Relaxed structures: Pm-3m Ti3InN(100) on Pm-3m TbHg(100)

4 cells of Ti3InN(100) on 5 of TbHg(100), with [001] along [012]; the film is strained by −1.1% and −1.1% in the plane and +1.7% along its normal. The learned potential PET-MAD placed the film on the substrate, for up to three pairs of terminations. DFT then relaxed up to 6 Å on each side of the interface, with the rest of the substrate held and the rest of the film rigid, and the same atoms of each slab alone.

The interface (20 Hg, 12 In, 12 N, 20 Tb and 36 Ti atoms), relaxed in r2SCAN+rVV10:
100
Lattice="3.6946 7.3893 0 -7.3893 3.6946 0 0 0 40.32" pbc="T T F"
Hg -1.849 1.84 7.203
Hg -5.544 5.535 7.203
Hg -1.849 5.535 7.203
Hg 1.845 5.535 7.203
Hg -1.849 9.229 7.203
Tb -3.695 3.689 8.854
Tb -0.001 3.689 8.854
Tb -3.696 7.384 8.854
Tb -0.001 7.384 8.854
Tb -3.695 11.079 8.854
Hg -1.845 1.853 10.734
Hg -5.54 5.548 10.734
Hg -1.845 5.548 10.734
Hg 1.849 5.548 10.734
Hg -1.845 9.242 10.734
Tb 0 0 12.58
Tb -3.695 3.695 12.58
Tb 0 3.695 12.58
Tb -3.695 7.389 12.58
Tb 0 7.389 12.58
Hg -1.847 1.847 14.427
Hg -5.542 5.542 14.427
Hg -1.847 5.542 14.427
Hg 1.847 5.542 14.427
Hg -1.847 9.237 14.427
Tb 0.039 3.645 16.226
Tb -3.63 3.734 16.226
Tb -3.693 7.389 16.229
Tb -0.04 7.442 16.229
Tb 3.632 7.351 16.227
Hg -1.845 1.85 18.088
Hg -5.594 5.299 18.075
Hg -1.581 5.481 18.129
Hg 1.589 5.601 18.121
Hg -1.791 9.486 18.085
Tb -3.69 7.39 19.601
Tb 0.306 3.38 20.026
Tb -3.417 3.999 20.024
Tb 3.412 7.087 20.024
Tb -0.296 7.703 20.026
N 0.831 2.969 22.348
N -2.962 4.521 22.342
Ti 1.949 4.754 22.252
Ti -4.742 5.65 22.258
Ti -1.938 6.331 22.25
N 2.975 6.564 22.343
N -0.819 8.116 22.347
Ti -2.634 9.13 22.255
Ti 0.029 1.084 22.641
Ti -3.709 2.611 22.64
Ti -1.081 3.712 22.642
Ti 1.093 7.373 22.642
In -3.688 7.389 24.445
Ti 1.036 2.811 24.531
In -5.534 3.694 24.529
Ti -2.802 4.725 24.529
In 0.007 5.542 24.526
Ti 2.817 6.36 24.53
Ti -1.023 8.273 24.53
In -1.841 1.848 24.641
Ti 0.018 0.889 26.632
N 0.947 2.733 26.64
Ti -3.697 2.805 26.633
Ti -0.881 3.703 26.631
N -2.726 4.632 26.639
N 2.739 6.452 26.639
Ti 0.895 7.381 26.631
N -0.935 8.35 26.639
Ti 1.864 4.582 26.661
Ti -4.573 5.551 26.661
Ti -1.849 6.5 26.662
Ti -2.803 9.227 26.66
In -1.841 1.848 28.759
Ti 0.932 2.769 28.754
In -5.536 3.695 28.759
Ti -2.763 4.616 28.754
In 0.006 5.542 28.759
Ti 2.779 6.464 28.754
In -3.689 7.39 28.759
Ti -0.916 8.311 28.754
N 0.923 2.769 30.816
N -2.772 4.616 30.816
N 2.77 6.463 30.816
N -0.925 8.311 30.816
Ti 0.003 0.92 30.927
Ti -3.692 2.768 30.927
Ti -0.922 3.695 30.931
Ti 1.85 4.615 30.927
Ti -4.616 5.542 30.931
Ti -1.844 6.462 30.927
Ti 0.926 7.39 30.931
Ti -2.769 9.237 30.931
Ti 0.925 2.77 32.89
Ti -2.769 4.617 32.89
Ti 2.772 6.465 32.89
Ti -0.922 8.312 32.89
In -1.847 1.846 33.102
In -5.541 3.693 33.102
In 0 5.541 33.102
In -3.694 7.388 33.102

The strained slab of Pm-3m Ti3InN(100) alone (12 In, 12 N and 36 Ti atoms), relaxed in r2SCAN+rVV10:
60
Lattice="3.6946 7.3893 0 -7.3893 3.6946 0 0 0 24" pbc="T T F"
N 0.936 2.767 6.581
N -2.758 4.614 6.581
N 2.784 6.461 6.581
N -0.911 8.309 6.581
Ti 0.013 0.919 6.848
Ti -3.682 2.767 6.848
Ti -0.911 3.69 6.848
Ti 1.86 4.614 6.848
Ti -4.605 5.538 6.848
Ti -1.835 6.461 6.848
Ti 0.937 7.385 6.848
Ti -2.758 9.232 6.848
Ti 0.937 2.767 8.843
Ti -2.758 4.614 8.843
Ti 2.784 6.462 8.843
Ti -0.91 8.309 8.843
In -1.834 1.843 8.851
In -5.529 3.691 8.851
In 0.013 5.538 8.851
In -3.681 7.385 8.851
N 0.936 2.767 10.947
N -2.758 4.614 10.947
N 2.784 6.461 10.947
N -0.911 8.309 10.947
Ti 0.013 0.919 10.973
Ti -3.681 2.767 10.973
Ti -0.91 3.69 10.972
Ti 1.861 4.614 10.973
Ti -4.605 5.538 10.972
Ti -1.834 6.461 10.973
Ti 0.937 7.385 10.972
Ti -2.758 9.232 10.972
In -1.835 1.844 13.072
Ti 0.938 2.765 13.067
In -5.53 3.691 13.072
Ti -2.757 4.613 13.067
In 0.012 5.539 13.072
Ti 2.785 6.46 13.067
In -3.683 7.386 13.072
Ti -0.909 8.307 13.067
N 0.929 2.765 15.129
N -2.766 4.612 15.129
N 2.776 6.46 15.129
N -0.918 8.307 15.129
Ti 0.009 0.917 15.24
Ti -3.686 2.764 15.24
Ti -0.915 3.691 15.244
Ti 1.856 4.611 15.24
Ti -4.61 5.539 15.244
Ti -1.838 6.459 15.24
Ti 0.932 7.386 15.244
Ti -2.763 9.233 15.244
Ti 0.931 2.766 17.203
Ti -2.763 4.614 17.203
Ti 2.779 6.461 17.203
Ti -0.916 8.308 17.203
In -1.841 1.843 17.415
In -5.535 3.69 17.415
In 0.007 5.537 17.415
In -3.688 7.385 17.415

The interface (20 Hg, 12 In, 12 N, 20 Tb and 36 Ti atoms), relaxed in r2SCAN+rVV10:
100
Lattice="3.6946 7.3893 0 -7.3893 3.6946 0 0 0 40.32" pbc="T T F"
Hg -1.849 1.84 7.114
Hg -5.544 5.535 7.114
Hg -1.849 5.535 7.114
Hg 1.845 5.535 7.114
Hg -1.849 9.229 7.114
Tb -3.695 3.689 8.765
Tb -0.001 3.689 8.765
Tb -3.696 7.384 8.765
Tb -0.001 7.384 8.765
Tb -3.695 11.079 8.765
Hg -1.845 1.853 10.645
Hg -5.54 5.548 10.645
Hg -1.845 5.548 10.645
Hg 1.849 5.548 10.645
Hg -1.845 9.242 10.645
Tb 0 0 12.491
Tb -3.695 3.695 12.491
Tb 0 3.695 12.491
Tb -3.695 7.389 12.491
Tb 0 7.389 12.491
Hg -1.847 1.847 14.338
Hg -5.542 5.542 14.338
Hg -1.847 5.542 14.338
Hg 1.847 5.542 14.338
Hg -1.847 9.237 14.338
Tb -7.378 3.696 16.048
Tb -3.74 3.694 16.155
Tb 0.022 3.66 16.151
Tb -3.684 7.41 16.166
Tb 0.017 7.4 16.164
Hg -1.784 1.819 17.898
Hg -1.844 5.515 17.858
Hg 1.935 5.606 17.914
Hg -5.596 5.423 18.04
Hg -1.973 9.345 18.064
Tb 3.567 7.44 19.736
Tb -3.29 3.55 19.827
Tb 0.195 4.07 19.816
Tb -3.766 7.012 19.831
Tb -0.349 7.51 19.819
In -1.774 5.537 22.136
In -3.594 1.845 22.471
Ti -0.866 2.636 22.515
Ti -4.673 4.669 22.514
Ti 1.144 6.427 22.498
In -5.458 7.398 22.475
Ti -2.624 8.456 22.496
In -7.295 3.694 22.704
Ti -2.668 3.733 24.547
Ti -3.567 6.451 24.544
Ti -0.851 7.356 24.544
N -0.838 2.775 24.576
N -4.528 4.621 24.576
Ti 0.05 4.636 24.551
N 1.007 6.465 24.569
N -2.683 8.31 24.569
Ti -1.802 0.938 24.66
Ti -5.411 2.756 24.656
Ti -6.362 5.588 24.66
Ti -4.545 9.196 24.657
In -3.607 1.849 26.717
Ti -0.846 2.82 26.702
In -7.301 3.696 26.711
Ti -4.484 4.63 26.702
In -1.76 5.545 26.701
Ti 0.964 6.457 26.7
In -5.453 7.392 26.717
Ti -2.672 8.268 26.7
Ti -1.758 0.925 28.829
Ti -5.453 2.772 28.829
N -0.837 2.773 28.805
Ti -2.685 3.698 28.832
N -4.532 4.621 28.805
Ti 0.089 4.62 28.829
Ti -6.379 5.545 28.832
Ti -3.605 6.467 28.829
N 1.01 6.468 28.805
Ti -0.837 7.393 28.832
N -2.684 8.315 28.805
Ti -4.532 9.24 28.832
In -3.603 1.853 30.926
Ti -0.831 2.774 30.945
In -7.298 3.7 30.926
Ti -4.526 4.622 30.945
In -1.755 5.547 30.926
Ti 1.016 6.469 30.945
In -5.45 7.394 30.926
Ti -2.679 8.316 30.945
Ti -1.758 0.924 32.951
Ti -5.453 2.772 32.951
Ti -2.678 3.697 32.95
Ti 0.089 4.619 32.951
Ti -6.373 5.545 32.95
Ti -3.605 6.466 32.951
Ti -0.831 7.392 32.95
Ti -4.525 9.239 32.95
N -0.831 2.771 33.202
N -4.526 4.618 33.202
N 1.016 6.466 33.202
N -2.679 8.313 33.202

The strained slab of Pm-3m Ti3InN(100) alone (12 In, 12 N and 36 Ti atoms), relaxed in r2SCAN+rVV10:
60
Lattice="3.6946 7.3893 0 -7.3893 3.6946 0 0 0 24" pbc="T T F"
In -3.597 1.847 6.595
In -7.292 3.695 6.595
In -1.75 5.542 6.595
In -5.444 7.389 6.595
Ti -0.826 2.771 6.75
Ti -4.52 4.618 6.75
Ti 1.021 6.466 6.75
Ti -2.673 8.313 6.75
Ti -1.749 0.922 8.794
Ti -5.444 2.77 8.794
N -0.827 2.77 8.811
Ti -2.674 3.695 8.794
N -4.522 4.617 8.811
Ti 0.098 4.617 8.794
Ti -6.368 5.542 8.794
Ti -3.597 6.464 8.794
N 1.02 6.465 8.811
Ti -0.826 7.389 8.794
N -2.674 8.312 8.811
Ti -4.521 9.237 8.794
In -3.596 1.847 10.919
Ti -0.825 2.77 10.916
In -7.291 3.694 10.919
Ti -4.519 4.618 10.916
In -1.749 5.541 10.919
Ti 1.022 6.465 10.916
In -5.444 7.389 10.919
Ti -2.672 8.312 10.916
Ti -1.748 0.922 13.043
Ti -5.442 2.769 13.043
N -0.827 2.77 13.018
Ti -2.674 3.695 13.045
N -4.521 4.617 13.018
Ti 0.1 4.616 13.043
Ti -6.369 5.542 13.045
Ti -3.595 6.464 13.043
N 1.021 6.465 13.018
Ti -0.827 7.389 13.045
N -2.674 8.312 13.018
Ti -4.522 9.237 13.045
In -3.592 1.849 15.14
In -7.287 3.697 15.14
In -1.745 5.544 15.14
In -5.44 7.391 15.14
Ti -0.821 2.771 15.159
Ti -4.516 4.618 15.159
Ti 1.026 6.465 15.159
Ti -2.668 8.313 15.159
Ti -1.748 0.921 17.164
Ti -5.442 2.769 17.164
Ti -2.668 3.694 17.163
Ti 0.1 4.616 17.164
Ti -6.362 5.542 17.163
Ti -3.595 6.463 17.164
Ti -0.82 7.389 17.163
Ti -4.515 9.236 17.163
N -0.821 2.768 17.415
N -4.516 4.615 17.415
N 1.026 6.462 17.415
N -2.668 8.31 17.415

The interface (20 Hg, 12 In, 12 N, 20 Tb and 36 Ti atoms), relaxed in r2SCAN+rVV10:
100
Lattice="3.6946 7.3893 0 -7.3893 3.6946 0 0 0 40.32" pbc="T T F"
Tb -3.693 3.691 7.302
Tb 0.001 3.691 7.302
Tb -3.693 7.385 7.302
Tb 0.001 7.385 7.302
Tb -3.693 11.08 7.302
Hg -1.847 1.851 8.964
Hg -5.542 5.545 8.964
Hg -1.847 5.545 8.964
Hg 1.847 5.545 8.964
Hg -1.847 9.24 8.964
Tb -3.694 3.691 10.941
Tb 0.001 3.691 10.941
Tb -3.694 7.386 10.941
Tb 0.001 7.386 10.941
Tb -3.694 11.081 10.941
Hg -1.847 1.847 12.747
Hg -5.542 5.542 12.747
Hg -1.847 5.542 12.747
Hg 1.847 5.542 12.747
Hg -1.847 9.237 12.747
Tb 0 0 14.595
Tb -3.695 3.695 14.595
Tb 0 3.695 14.595
Tb -3.695 7.389 14.595
Tb 0 7.389 14.595
Hg -1.906 5.617 16.321
Hg -1.767 1.745 16.361
Hg -5.589 5.572 16.426
Hg -1.984 9.182 16.463
Hg 2.163 5.508 16.572
Tb -3.757 3.661 18.057
Tb -0.087 3.784 18.056
Tb 0.115 7.28 18.084
Tb -3.565 7.236 18.516
Tb -7.157 3.737 18.645
Hg -1.898 1.922 19.716
Hg 1.949 5.552 19.777
Hg -1.375 8.968 19.92
Hg -2.185 5.028 20.111
Hg -5.949 6.255 20.214
Ti -3.552 2.608 22.118
Ti -1.408 6.902 22.09
Ti 1.532 7.324 22.063
Ti -2.835 9.498 22.145
Ti -0.808 3.903 22.203
Ti -4.038 5.503 22.184
Ti 0.401 1.214 22.307
Ti 2.046 4.455 22.293
N -1.543 1.944 22.388
N -5.243 3.792 22.416
N 0.299 5.665 22.402
N -3.386 7.482 22.359
In -2.47 4.692 24.446
In 3.041 6.548 24.434
In -0.64 8.418 24.427
Ti -1.596 1.932 24.477
In 1.21 2.86 24.479
Ti -5.223 3.775 24.492
Ti 0.248 5.668 24.48
Ti -3.365 7.453 24.471
Ti 0.322 1.081 26.58
N -1.563 1.931 26.597
Ti -3.445 2.775 26.599
N -5.255 3.775 26.604
Ti -0.713 3.817 26.594
Ti 2.103 4.625 26.575
Ti -4.246 5.584 26.59
N 0.293 5.624 26.599
Ti -1.513 6.629 26.593
Ti 1.289 7.434 26.592
N -3.398 7.471 26.595
Ti -2.565 9.358 26.585
Ti -1.555 1.927 28.71
In 1.214 2.853 28.715
Ti -5.25 3.775 28.71
In -2.481 4.701 28.715
Ti 0.292 5.622 28.71
In 3.061 6.548 28.715
Ti -3.402 7.47 28.71
In -0.634 8.396 28.715
N -1.564 1.927 30.771
N -5.259 3.775 30.771
N 0.283 5.622 30.771
N -3.411 7.469 30.771
Ti 0.286 1.006 30.887
Ti -3.408 2.853 30.887
Ti -0.637 3.773 30.883
Ti 2.133 4.701 30.887
Ti -4.331 5.621 30.883
Ti -1.561 6.548 30.887
Ti 1.211 7.468 30.883
Ti -2.484 9.315 30.883
Ti -1.562 1.928 32.845
Ti -5.256 3.776 32.845
Ti 0.286 5.623 32.845
Ti -3.409 7.47 32.845
In 1.208 2.852 33.057
In -2.486 4.699 33.057
In 3.055 6.547 33.057
In -0.639 8.394 33.057
